Relaxed structures from a DFT study of the reaction H2O* → OH* + H* on Ru(10-15) precovered with 8.9 O per nm²

They can include metastable forms and reference structures, such as a clean host or a free molecule. Learned potentials proposed many of the starting structures, and made any amorphous part.

A slab (O12Ru80), relaxed in rev-vdW-DF2 with the first 40 atoms held:
92
Lattice="12.5651 0 0 -1.1695 10.7792 0 0 0 22.5" pbc="T T F"
Ru 6.883 0.747 6
Ru 6.591 3.442 6
Ru 6.299 6.136 6
Ru 6.006 8.831 6
Ru 0.308 0.034 6.134
Ru 0.016 2.728 6.134
Ru -0.276 5.423 6.134
Ru -0.569 8.118 6.134
Ru 4.544 1.856 6.804
Ru 4.252 4.551 6.804
Ru 3.96 7.246 6.804
Ru 3.667 9.941 6.804
Ru 10.535 1.143 6.937
Ru 10.242 3.838 6.937
Ru 9.95 6.533 6.937
Ru 9.657 9.227 6.937
Ru 2.498 0.271 7.607
Ru 2.205 2.966 7.607
Ru 1.913 5.661 7.607
Ru 1.621 8.355 7.607
Ru 8.196 2.252 7.741
Ru 7.903 4.947 7.741
Ru 7.611 7.642 7.741
Ru 7.318 10.337 7.741
Ru 0.159 1.381 8.411
Ru -0.134 4.075 8.411
Ru -0.426 6.77 8.411
Ru -0.718 9.465 8.411
Ru 6.149 0.667 8.544
Ru 5.857 3.362 8.544
Ru 5.564 6.057 8.544
Ru 5.272 8.752 8.544
Ru 10.385 2.49 9.214
Ru 10.092 5.185 9.214
Ru 9.8 7.88 9.214
Ru 9.508 10.574 9.214
Ru 3.81 1.777 9.348
Ru 3.518 4.471 9.348
Ru 3.225 7.166 9.348
Ru 2.933 9.861 9.348
Ru 8.342 0.904 10.01
Ru 8.043 3.595 10.002
Ru 7.763 6.295 10.021
Ru 7.458 8.994 10.002
Ru 1.78 0.186 10.126
Ru 1.484 2.895 10.126
Ru 1.179 5.574 10.109
Ru 0.887 8.284 10.109
Ru 5.98 2.012 10.808
Ru 5.689 4.702 10.801
Ru 5.394 7.408 10.803
Ru 5.111 10.098 10.803
Ru 11.979 1.299 10.946
Ru 11.682 4.007 10.95
Ru 11.384 6.688 10.974
Ru 11.1 9.371 10.95
Ru 3.931 0.432 11.591
Ru 3.637 3.115 11.59
Ru 3.336 5.82 11.585
Ru 3.046 8.508 11.591
Ru 9.696 2.409 11.841
Ru 9.388 5.107 11.823
Ru 9.093 7.803 11.822
Ru 8.818 10.503 11.842
Ru 1.707 1.548 12.341
Ru 1.439 4.271 12.329
Ru 1.086 6.935 12.269
Ru 0.858 9.612 12.329
Ru 7.479 0.812 12.524
Ru 7.189 3.503 12.518
Ru 6.838 6.196 12.527
Ru 6.603 8.899 12.52
O 9.299 1.008 13.242
Ru 11.991 2.639 13.169
O 9.014 3.709 13.229
O 8.626 6.388 13.19
O 8.431 9.088 13.23
Ru 11.109 10.774 13.168
Ru 11.652 5.4 13.283
Ru 11.367 8.005 13.282
Ru 5.281 1.934 13.356
Ru 4.971 4.618 13.352
Ru 4.673 7.334 13.354
Ru 4.397 10.023 13.351
O 0.392 4.188 14.018
O -0.182 9.467 14.018
O 0.737 1.444 14.082
O 10.726 6.617 14.364
O 5.263 0.569 14.697
O 4.962 3.263 14.7
O 4.629 5.956 14.682
O 4.35 8.656 14.697
